Relaxed structures: Fd-3m LiZn(100) on R-3c GaBO3(10-11)

5 cells of LiZn(100) on 4 of GaBO3(10-11), with [031] along [1-210]; the film is strained by +1.9% and −4.8% in the plane and +2.5% along its normal. The learned potential PET-MAD placed the film on the substrate, for up to three pairs of terminations. DFT then relaxed up to 6 Å on each side of the interface, with the rest of the substrate held and the rest of the film rigid, and the same atoms of each slab alone.

The interface (36 B, 36 Ga, 40 Li, 108 O and 40 Zn atoms), relaxed in r2SCAN+rVV10:
260
Lattice="9.1434 0 0 0 9.7914 0 0 0 44.8" pbc="T T F"
O 2.99 3.424 7.252
O 7.562 3.424 7.252
O 0.84 0.982 7.676
O 5.412 0.982 7.676
Ga 4.534 2.602 7.775
Ga 9.106 2.602 7.775
O 3.332 9.538 8.116
O 7.904 9.538 8.116
B 2.361 4.017 8.299
B 6.932 4.017 8.299
O 0.968 4.112 8.282
O 5.54 4.112 8.282
B 0.04 0.026 8.377
B 4.612 0.026 8.377
O 1.503 6.586 9.149
O 6.074 6.586 9.149
Ga 2.28 0.593 9.382
Ga 6.852 0.593 9.382
O 3.749 1.945 9.382
O 8.321 1.945 9.382
O 3.03 4.423 9.452
O 7.602 4.423 9.452
Ga 0.042 5.532 9.496
Ga 4.614 5.532 9.496
O 0.716 9.318 9.5
O 5.287 9.318 9.5
B 2.199 7 10.22
B 6.771 7 10.22
O 3.595 7.067 10.198
O 8.166 7.067 10.198
O 1.344 2.194 10.327
O 5.916 2.194 10.327
B 4.551 2.178 10.45
B 9.123 2.178 10.45
O 0.691 4.735 11.121
O 5.263 4.735 11.121
O 2.991 9.693 11.088
O 7.562 9.693 11.088
Ga 4.563 8.487 11.2
Ga 9.135 8.487 11.2
Ga 2.292 3.618 11.3
Ga 6.863 3.618 11.3
O 1.575 7.346 11.437
O 6.146 7.346 11.437
O 3.888 2.499 11.595
O 8.459 2.499 11.595
O 0.914 0.218 12.213
B 2.287 0.205 12.244
O 5.486 0.218 12.213
B 6.859 0.205 12.244
O 3.2 5.128 12.198
O 7.772 5.128 12.198
B 0.003 5.096 12.262
B 4.575 5.096 12.262
O 1.597 2.863 13.005
O 6.169 2.863 13.005
O 3.883 7.759 13.005
O 8.455 7.759 13.005
Ga 0 1.694 13.201
Ga 4.572 1.694 13.201
Ga 2.286 6.59 13.201
Ga 6.858 6.59 13.201
O 2.975 0.525 13.396
O 7.546 0.525 13.396
O 0.689 5.42 13.396
O 5.261 5.42 13.396
B 2.286 3.185 14.154
O 3.664 3.185 14.154
B 6.858 3.185 14.154
O 8.235 3.185 14.154
B 0 8.08 14.154
O 1.378 8.08 14.154
B 4.572 8.08 14.154
O 5.949 8.08 14.154
O 0.689 0.949 14.911
O 5.261 0.949 14.911
O 2.975 5.844 14.911
O 7.546 5.844 14.911
Ga 0 4.675 15.107
Ga 4.572 4.675 15.107
Ga 2.286 9.571 15.107
Ga 6.858 9.571 15.107
O 1.597 3.506 15.303
O 6.169 3.506 15.303
O 3.883 8.402 15.303
O 8.455 8.402 15.303
B 0 1.27 16.06
O 3.194 1.27 16.06
B 4.572 1.27 16.06
O 7.766 1.27 16.06
O 0.908 6.166 16.06
B 2.286 6.166 16.06
O 5.48 6.166 16.06
B 6.858 6.166 16.06
O 3.883 3.93 16.817
O 8.455 3.93 16.817
O 1.597 8.826 16.817
O 6.169 8.826 16.817
Ga 2.286 2.761 17.013
Ga 6.858 2.761 17.013
Ga 0 7.657 17.013
Ga 4.572 7.657 17.013
O 0.689 1.592 17.209
O 5.261 1.592 17.209
O 2.975 6.488 17.209
O 7.546 6.488 17.209
B 0 4.252 17.966
O 1.378 4.252 17.966
B 4.572 4.252 17.966
O 5.949 4.252 17.966
B 2.286 9.148 17.966
O 3.664 9.148 17.966
B 6.858 9.148 17.966
O 8.235 9.148 17.966
O 2.975 2.016 18.724
O 7.546 2.016 18.724
O 0.689 6.912 18.724
O 5.261 6.912 18.724
Ga 0 0.847 18.92
Ga 4.572 0.847 18.92
Ga 2.286 5.743 18.92
Ga 6.858 5.743 18.92
O 3.883 4.574 19.115
O 8.455 4.574 19.115
O 1.597 9.469 19.115
O 6.169 9.469 19.115
B 2.276 2.347 19.845
B 6.846 2.353 19.845
B 9.138 7.256 19.846
O 0.904 2.319 19.876
O 5.473 2.328 19.868
O 3.189 7.234 19.893
O 7.767 7.237 19.872
B 4.561 7.251 19.854
O 1.602 4.989 20.611
O 6.163 5.008 20.613
O 3.852 0.105 20.661
O 8.44 0.117 20.686
Ga 0.011 3.829 20.832
Ga 4.577 3.839 20.829
Ga 2.286 8.742 20.903
Ga 6.861 8.746 20.863
O 2.967 2.698 20.976
O 7.531 2.711 20.978
O 0.699 7.594 20.984
O 5.251 7.591 20.995
B 2.254 5.282 21.801
O 3.644 5.294 21.845
B 6.83 5.316 21.781
O 8.215 5.299 21.823
O 1.313 0.374 21.948
B 4.505 0.43 21.85
O 5.895 0.393 21.87
B 9.062 0.425 21.901
O 0.662 3.007 22.52
O 5.21 3.014 22.513
O 7.532 7.893 22.521
Ga 2.319 1.934 22.603
Ga 6.86 1.954 22.609
Ga 0.049 6.824 22.591
Ga 4.574 6.854 22.632
O 2.92 7.907 22.665
O 1.511 5.544 22.895
O 6.109 5.607 22.896
O 3.8 0.762 22.955
O 8.328 0.789 22.985
O 3.124 3.22 23.734
B 4.499 3.338 23.681
O 7.73 3.29 23.697
B 9.128 3.339 23.691
B 6.85 8.08 23.73
O 5.474 8.006 23.809
O 0.859 7.817 23.929
B 2.203 8.065 23.893
Li 4.373 9.451 24.46
Ga 6.79 4.798 24.633
O 5.146 3.834 24.741
O 0.604 3.704 24.83
Ga 2.255 4.837 24.811
O 7.537 8.319 24.866
O 2.829 8.476 25.029
Zn 7.865 0.463 25.232
Li 9.105 7.626 25.583
Li 8.56 2.796 26.129
Li 6.291 7.846 26.152
Zn 5.886 1.359 26.533
Li 4.66 4.193 26.456
Zn 3.541 7.048 26.479
Li 2.403 9.667 26.454
Zn 2.111 3.058 26.88
Zn 7.397 5.338 26.88
Li 7.714 0.255 27.939
Zn 4.8 9.245 27.913
Zn 0.973 1.35 28.146
Li 3.98 2.091 28.122
Zn 6.632 3.249 28.073
Zn 2.818 5.173 28.145
Li 5.38 6.312 28.243
Zn 8.27 7.129 28.225
Li 0.179 4.361 28.25
Li 3.388 7.493 29.266
Li 0.357 9 29.542
Zn 2.871 0.29 29.59
Zn 4.741 4.166 29.637
Zn 6.526 8.283 29.614
Li 5.778 1.268 29.657
Zn 8.37 2.295 29.696
Li 2.004 3.228 29.748
Li 7.363 5.183 29.677
Zn 1.048 6.291 29.695
Zn 5.548 6.297 31.12
Zn 7.529 0.298 31.25
Li 1.067 1.245 31.215
Zn 3.83 2.243 31.21
Zn 0.145 4.266 31.235
Li 2.938 5.312 31.161
Li 8.33 7.218 31.193
Li 4.691 9.124 31.189
Li 6.546 3.252 31.25
Zn 1.995 8.185 31.309
Li 2.896 0.335 32.777
Zn 5.639 1.314 32.775
Li 8.382 2.293 32.777
Zn 1.981 3.272 32.775
Li 4.725 4.251 32.777
Zn 7.467 5.231 32.775
Li 1.068 6.209 32.777
Zn 3.81 7.189 32.775
Li 6.554 8.168 32.777
Zn 0.152 9.147 32.775
Li 7.468 0.334 34.249
Li 3.81 2.292 34.249
Li 0.153 4.251 34.249
Li 5.639 6.209 34.249
Li 1.981 8.167 34.249
Zn 1.067 1.312 34.319
Zn 6.553 3.27 34.319
Zn 2.896 5.229 34.319
Zn 8.382 7.187 34.319
Zn 4.724 9.145 34.319
Li 5.635 1.313 35.767
Li 1.978 3.271 35.767
Li 7.464 5.229 35.767
Li 3.806 7.187 35.767
Li 0.149 9.146 35.767
Zn 2.895 0.333 35.888
Zn 8.381 2.292 35.888
Zn 4.724 4.25 35.888
Zn 1.067 6.208 35.888
Zn 6.553 8.166 35.888
Zn 7.462 0.336 37.212
Zn 3.804 2.294 37.212
Zn 0.147 4.252 37.212
Zn 5.633 6.21 37.212
Zn 1.976 8.169 37.212
Li 1.065 1.309 37.674
Li 6.551 3.267 37.674
Li 2.893 5.225 37.674
Li 8.379 7.183 37.674
Li 4.722 9.142 37.674

The strained slab of Fd-3m LiZn(100) alone (40 Li and 40 Zn atoms), relaxed in r2SCAN+rVV10:
80
Lattice="9.1434 0 0 0 9.7914 0 0 0 25.6" pbc="T T F"
Li 2.9 0.362 7.006
Li 8.386 2.32 7.006
Li 4.729 4.279 7.006
Li 1.072 6.237 7.006
Li 6.558 8.195 7.006
Zn 5.643 1.341 7.499
Zn 1.986 3.3 7.499
Zn 7.472 5.258 7.499
Zn 3.814 7.216 7.499
Zn 0.157 9.174 7.499
Zn 1.072 1.341 8.863
Zn 6.558 3.299 8.863
Zn 2.901 5.258 8.863
Zn 8.387 7.216 8.863
Zn 4.729 9.174 8.863
Li 7.472 0.362 8.963
Li 3.815 2.321 8.963
Li 0.157 4.279 8.963
Li 5.643 6.237 8.963
Li 1.986 8.195 8.963
Zn 2.901 0.362 10.487
Li 5.644 1.341 10.528
Zn 8.387 2.32 10.487
Li 1.986 3.3 10.528
Zn 4.73 4.278 10.487
Li 7.472 5.258 10.528
Zn 1.072 6.237 10.487
Li 3.815 7.216 10.528
Zn 6.558 8.195 10.487
Li 0.158 9.174 10.528
Zn 7.473 0.362 12.049
Zn 3.815 2.32 12.049
Zn 0.158 4.278 12.049
Zn 5.644 6.237 12.049
Zn 1.987 8.195 12.049
Li 1.073 1.341 12.053
Li 6.559 3.299 12.053
Li 2.901 5.257 12.053
Li 8.387 7.215 12.053
Li 4.73 9.174 12.053
Li 2.902 0.361 13.559
Zn 5.644 1.341 13.556
Li 8.388 2.32 13.559
Zn 1.987 3.299 13.556
Li 4.731 4.278 13.559
Zn 7.473 5.258 13.556
Li 1.073 6.236 13.559
Zn 3.816 7.216 13.556
Li 6.559 8.195 13.559
Zn 0.158 9.174 13.556
Li 7.473 0.361 15.031
Li 3.816 2.319 15.031
Li 0.158 4.278 15.031
Li 5.644 6.236 15.031
Li 1.987 8.194 15.031
Zn 1.072 1.339 15.101
Zn 6.559 3.297 15.101
Zn 2.901 5.256 15.101
Zn 8.387 7.214 15.101
Zn 4.73 9.172 15.101
Li 5.641 1.34 16.549
Li 1.983 3.298 16.549
Li 7.469 5.256 16.549
Li 3.812 7.215 16.549
Li 0.155 9.173 16.549
Zn 2.901 0.36 16.67
Zn 8.387 2.319 16.67
Zn 4.73 4.277 16.67
Zn 1.072 6.235 16.67
Zn 6.558 8.194 16.67
Zn 7.467 0.363 17.994
Zn 3.81 2.321 17.994
Zn 0.152 4.279 17.994
Zn 5.638 6.237 17.994
Zn 1.981 8.196 17.994
Li 1.07 1.336 18.456
Li 6.556 3.294 18.456
Li 2.899 5.252 18.456
Li 8.385 7.21 18.456
Li 4.727 9.169 18.456
